Relaxed structures: Fm-3m AgBr(110) on P42/mnm SnO2(100)

2 cells of AgBr(110) on 3 of SnO2(100), with [001] along [01-1]; the film is strained by +1.4% and −3.3% in the plane and +1.5% along its normal. The learned potential PET-MAD placed the film on the substrate, for up to three pairs of terminations. DFT then relaxed up to 6 Å on each side of the interface, with the rest of the substrate held and the rest of the film rigid, and the same atoms of each slab alone.

The interface (22 Ag, 22 Br, 48 O and 24 Sn atoms), relaxed in r2SCAN+rVV10:
116
Lattice="3.2048 4.7519 0 -6.4097 4.7519 0 0 0 56" pbc="T T F"
O -0.001 1.725 7.373
O -3.206 6.477 7.373
O -0.001 6.477 7.373
Sn -1.603 2.321 8.408
Sn -4.808 7.073 8.408
Sn -1.603 7.073 8.408
O -3.205 3.425 9.267
O 0 3.425 9.267
O -3.205 8.177 9.267
O -4.809 5.725 9.925
O -1.604 5.725 9.925
O 1.601 5.725 9.925
Sn -0.001 0.005 10.809
Sn -3.206 4.757 10.809
Sn -0.001 4.757 10.809
O -4.809 3.822 11.717
O -1.604 3.822 11.717
O 1.601 3.822 11.717
O 0 1.451 12.268
O -3.205 6.203 12.268
O 0 6.203 12.268
Sn -1.602 2.376 13.181
Sn 1.602 2.376 13.181
Sn -1.602 7.128 13.181
O -3.205 3.299 14.105
O 0 3.3 14.105
O -3.205 8.052 14.105
O -4.807 5.676 14.634
O -1.602 5.676 14.634
O 1.602 5.676 14.634
Sn 0 0 15.557
Sn -3.205 4.752 15.557
Sn 0 4.752 15.557
O -4.807 3.828 16.481
O -1.602 3.828 16.481
O 1.602 3.828 16.481
O 0 1.452 17.01
O -3.205 6.204 17.01
O 0 6.204 17.01
Sn -1.602 2.376 17.933
Sn 1.602 2.376 17.933
Sn -1.602 7.128 17.933
O -3.205 3.299 18.857
O 0 3.3 18.857
O -3.205 8.052 18.857
O -4.807 5.676 19.386
O -1.602 5.676 19.386
O 1.602 5.676 19.386
Sn 0 0 20.309
Sn -3.205 4.752 20.309
Sn 0 4.752 20.309
O -4.809 3.81 21.204
O -1.601 3.814 21.215
O 1.603 3.83 21.227
O 0.019 1.439 21.794
O -3.223 6.186 21.793
O 0.001 6.177 21.781
Sn -1.589 2.362 22.675
Sn 1.602 2.42 22.715
Sn -1.614 7.126 22.665
O -3.199 3.334 23.504
O -0.021 3.369 23.589
O -3.19 8.138 23.559
O -4.793 5.812 24.245
O -1.611 5.787 24.214
O 1.602 5.797 24.257
Sn -3.209 4.674 24.977
Sn -0.004 4.742 25.121
Sn -3.195 9.485 25.113
O -4.76 3.885 25.963
O 1.6 3.866 25.987
O -1.653 4.008 26.06
Br 0.196 1.323 27.544
Br -0.107 6.372 27.535
Ag 1.783 3.673 28.254
Ag -2.135 4.17 28.313
Ag -1.788 8.452 28.374
Br -3.196 6.34 29.614
Ag -1.714 1.407 29.886
Br -0.129 3.772 30.168
Br -0.059 0.242 31.822
Br -3.295 2.718 31.84
Ag 1.637 2.55 31.924
Ag -1.769 5.163 31.924
Ag -1.673 1.48 33.942
Ag -4.878 3.856 33.942
Br -0.07 3.856 33.942
Br -3.275 6.232 33.942
Br -0.07 0.292 36.001
Br -3.275 2.668 36.001
Ag 1.532 2.668 36.001
Ag -1.673 5.044 36.001
Ag -1.673 1.48 38.06
Ag -4.878 3.856 38.06
Br -0.07 3.856 38.06
Br -3.275 6.232 38.06
Br -0.07 0.292 40.12
Br -3.275 2.668 40.12
Ag 1.532 2.668 40.12
Ag -1.673 5.044 40.12
Ag -1.673 1.48 42.179
Ag -4.878 3.856 42.179
Br -0.07 3.856 42.179
Br -3.275 6.232 42.179
Ag 1.527 2.667 44.18
Ag -1.678 5.043 44.18
Br -0.067 0.29 44.279
Br -3.271 2.666 44.279
Br -0.069 3.867 46.228
Br -3.273 6.243 46.228
Ag -1.655 1.485 46.503
Ag -4.86 3.861 46.503
Ag 1.522 2.662 48.123
Ag -1.682 5.038 48.123
Br -0.069 0.283 48.493
Br -3.274 2.659 48.493

The strained slab of Fm-3m AgBr(110) alone (22 Ag and 22 Br atoms), relaxed in r2SCAN+rVV10:
44
Lattice="3.2048 4.7519 0 -6.4097 4.7519 0 0 0 34.56" pbc="T T F"
Br 0.269 0.762 6.849
Br -0.422 6.974 6.853
Ag 2.113 3.38 7.539
Ag -2.259 4.334 7.571
Ag -1.674 1.496 8.769
Ag -4.888 3.869 8.83
Br -0.063 3.869 9.134
Br -3.28 6.244 9.228
Br -0.12 0.251 11.067
Br -3.235 2.732 11.069
Ag 1.45 2.614 11.212
Ag -1.601 5.118 11.209
Ag -1.678 1.495 13.188
Ag -4.883 3.871 13.188
Br -0.076 3.871 13.188
Br -3.28 6.247 13.188
Br -0.075 0.307 15.247
Br -3.28 2.683 15.247
Ag 1.527 2.683 15.247
Ag -1.678 5.059 15.247
Ag -1.678 1.495 17.306
Ag -4.883 3.871 17.306
Br -0.076 3.871 17.306
Br -3.28 6.247 17.306
Br -0.075 0.307 19.366
Br -3.28 2.683 19.366
Ag 1.527 2.683 19.366
Ag -1.678 5.059 19.366
Ag -1.678 1.495 21.425
Ag -4.883 3.871 21.425
Br -0.076 3.871 21.425
Br -3.28 6.247 21.425
Ag 1.522 2.682 23.426
Ag -1.683 5.058 23.426
Br -0.072 0.305 23.525
Br -3.276 2.681 23.525
Br -0.074 3.882 25.474
Br -3.279 6.258 25.474
Ag -1.66 1.5 25.749
Ag -4.865 3.876 25.749
Ag 1.517 2.677 27.369
Ag -1.688 5.053 27.369
Br -0.074 0.297 27.739
Br -3.279 2.673 27.739
